Relaxed structures from a DFT study of the reaction N-H* + AlMe3 → N-AlMe2* + CH4 (first ligand exchange) on Si(100)-(2×1), with one NH2 and one H on each dimer, and every NH2 on the same side of the row

They can include metastable forms, forms that only their symmetry keeps from distorting, and reference structures, such as a clean host or a free molecule. Many lattices were held, and may come from another functional. Learned potentials proposed many of the starting structures, and made any amorphous part.

A slab (1 Al, 2 C, 33 H, 4 N and 56 Si atoms), relaxed in r2SCAN+rVV10 with the first 32 atoms held:
96
Lattice="10.8715 0 0 0 10.8715 0 0 0 30" pbc="T T F"
H 0.806 0.806 6.006
H 6.239 0.804 6
H 1.912 1.912 6.006
H 7.35 1.914 6
H 3.524 3.524 6.006
H 8.957 3.522 6
H 4.63 4.63 6.006
H 10.068 4.632 6
H 0.804 6.239 6
H 6.242 6.242 6.006
H 7.348 7.348 6.006
H 1.914 7.35 6
H 3.522 8.957 6
H 8.959 8.959 6.006
H 4.632 10.068 6
H 10.066 10.066 6.006
Si 0 0 6.928
Si 5.436 0 6.928
Si 2.718 2.718 6.928
Si 8.154 2.718 6.928
Si 0 5.436 6.928
Si 5.436 5.436 6.928
Si 2.718 8.154 6.928
Si 8.154 8.154 6.928
Si 4.077 1.359 8.287
Si 9.513 1.359 8.287
Si 1.359 4.077 8.287
Si 6.795 4.077 8.287
Si 4.077 6.795 8.287
Si 9.513 6.795 8.287
Si 1.359 9.513 8.287
Si 6.795 9.513 8.287
Si 8.13 0.024 9.64
Si 5.447 2.701 9.645
Si 10.849 2.742 9.643
Si 8.177 5.418 9.643
Si 2.696 5.458 9.646
Si 0.027 8.118 9.638
Si 5.412 8.177 9.643
Si 2.747 10.85 9.64
Si 1.372 1.365 10.91
Si 4.064 4.076 10.936
Si 6.79 6.796 10.922
Si 9.513 9.498 10.899
Si 6.789 1.363 11.072
Si 9.518 4.087 11.08
Si 1.36 6.788 11.09
Si 4.076 9.51 11.084
Si 5.441 5.431 12.242
Si 8.154 8.158 12.235
Si 0.031 10.836 12.188
Si 2.695 2.728 12.265
Si 5.434 0.006 12.477
Si 8.155 2.721 12.457
Si 0.011 5.424 12.502
Si 2.727 8.141 12.486
Si 9.64 1.291 13.619
Si 3.993 1.428 13.724
Si 6.732 4.145 13.729
Si 4.17 6.725 13.737
Si 9.435 6.869 13.718
Si 6.872 9.453 13.731
Si 1.302 9.586 13.724
Si 1.42 3.997 13.799
Si 2.197 0.518 14.947
Si 4.933 3.215 14.935
Si 7.65 5.942 14.946
Si 10.37 8.661 14.929
Si 8.71 10.413 14.868
Si 0.436 2.202 15.018
Si 3.25 4.948 14.99
Si 5.962 7.67 14.982
H 2.627 0.112 16.321
H 5.317 2.83 16.332
H 8.034 5.568 16.343
H 10.709 8.275 16.331
N 8.361 0.205 16.538
H 7.582 0.864 16.471
N 10.642 2.449 16.573
N 3.024 5.445 16.643
N 5.679 8.188 16.623
H 5.069 8.99 16.735
H 10.469 3.419 16.816
H 2.467 6.273 16.809
H 8.021 10.33 17.149
H 2.772 4.732 17.317
H 5.378 7.464 17.267
H 0.695 10.187 17.536
Al 9.776 1.22 17.668
C 0.038 10.615 18.301
H 7.877 2.821 18.424
H 10.333 9.782 18.723
C 8.575 2.139 18.928
H 0.696 0.105 19.102
H 7.966 1.443 19.518
H 9.128 2.748 19.653

A slab (1 Al, 2 C, 33 H, 4 N and 56 Si atoms), relaxed in r2SCAN+rVV10 with the first 32 atoms held:
96
Lattice="10.8715 0 0 0 10.8715 0 0 0 30" pbc="T T F"
H 0.806 0.806 6.006
H 6.239 0.804 6
H 1.912 1.912 6.006
H 7.35 1.914 6
H 3.524 3.524 6.006
H 8.957 3.522 6
H 4.63 4.63 6.006
H 10.068 4.632 6
H 0.804 6.239 6
H 6.242 6.242 6.006
H 7.348 7.348 6.006
H 1.914 7.35 6
H 3.522 8.957 6
H 8.959 8.959 6.006
H 4.632 10.068 6
H 10.066 10.066 6.006
Si 0 0 6.928
Si 5.436 0 6.928
Si 2.718 2.718 6.928
Si 8.154 2.718 6.928
Si 0 5.436 6.928
Si 5.436 5.436 6.928
Si 2.718 8.154 6.928
Si 8.154 8.154 6.928
Si 4.077 1.359 8.287
Si 9.513 1.359 8.287
Si 1.359 4.077 8.287
Si 6.795 4.077 8.287
Si 4.077 6.795 8.287
Si 9.513 6.795 8.287
Si 1.359 9.513 8.287
Si 6.795 9.513 8.287
Si 8.132 0.024 9.643
Si 5.462 2.697 9.64
Si 10.849 2.739 9.645
Si 8.178 5.408 9.641
Si 2.696 5.459 9.641
Si 0.023 8.135 9.642
Si 5.412 8.177 9.642
Si 2.737 10.849 9.643
Si 1.354 1.355 10.924
Si 4.082 4.08 10.913
Si 6.794 6.789 10.91
Si 9.519 9.521 10.92
Si 6.799 1.364 11.078
Si 9.508 4.069 11.083
Si 1.359 6.797 11.076
Si 4.072 9.512 11.08
Si 2.731 2.712 12.222
Si 5.44 5.433 12.238
Si 8.166 8.14 12.215
Si 10.866 0.006 12.26
Si 5.44 0.001 12.466
Si 8.161 2.703 12.495
Si 0.007 5.427 12.467
Si 2.718 8.148 12.482
Si 4.004 1.423 13.717
Si 1.445 3.996 13.699
Si 6.726 4.147 13.724
Si 4.151 6.72 13.727
Si 9.437 6.849 13.709
Si 6.876 9.43 13.682
Si 1.286 9.578 13.733
Si 9.589 1.284 13.774
Si 2.207 0.508 14.932
Si 4.922 3.223 14.928
Si 7.631 5.954 14.924
Si 5.926 7.687 14.941
Si 10.355 8.64 14.928
Si 0.52 2.244 14.983
Si 3.215 4.932 14.963
Si 8.632 10.334 14.966
H 2.605 0.151 16.33
H 5.287 2.855 16.337
H 8.008 5.591 16.327
H 10.724 8.241 16.324
N 5.456 8.291 16.497
N 0.217 2.803 16.599
H 0.284 3.816 16.648
N 2.781 5.309 16.607
N 8.066 10.566 16.607
H 7.362 0.414 16.735
H 2.386 6.212 16.832
H 6.148 8.859 16.974
H 4.997 7.663 17.142
H 8.774 10.658 17.326
H 3.338 4.954 17.37
H 0.151 10.432 17.388
Al 0.224 2.022 18.207
C 0.244 0.078 18.347
H 1.203 10.627 18.773
H 10.346 10.558 19.023
H 0.077 4.235 19.513
C 0.255 3.186 19.768
H 1.23 3.137 20.269
H 10.385 2.898 20.521
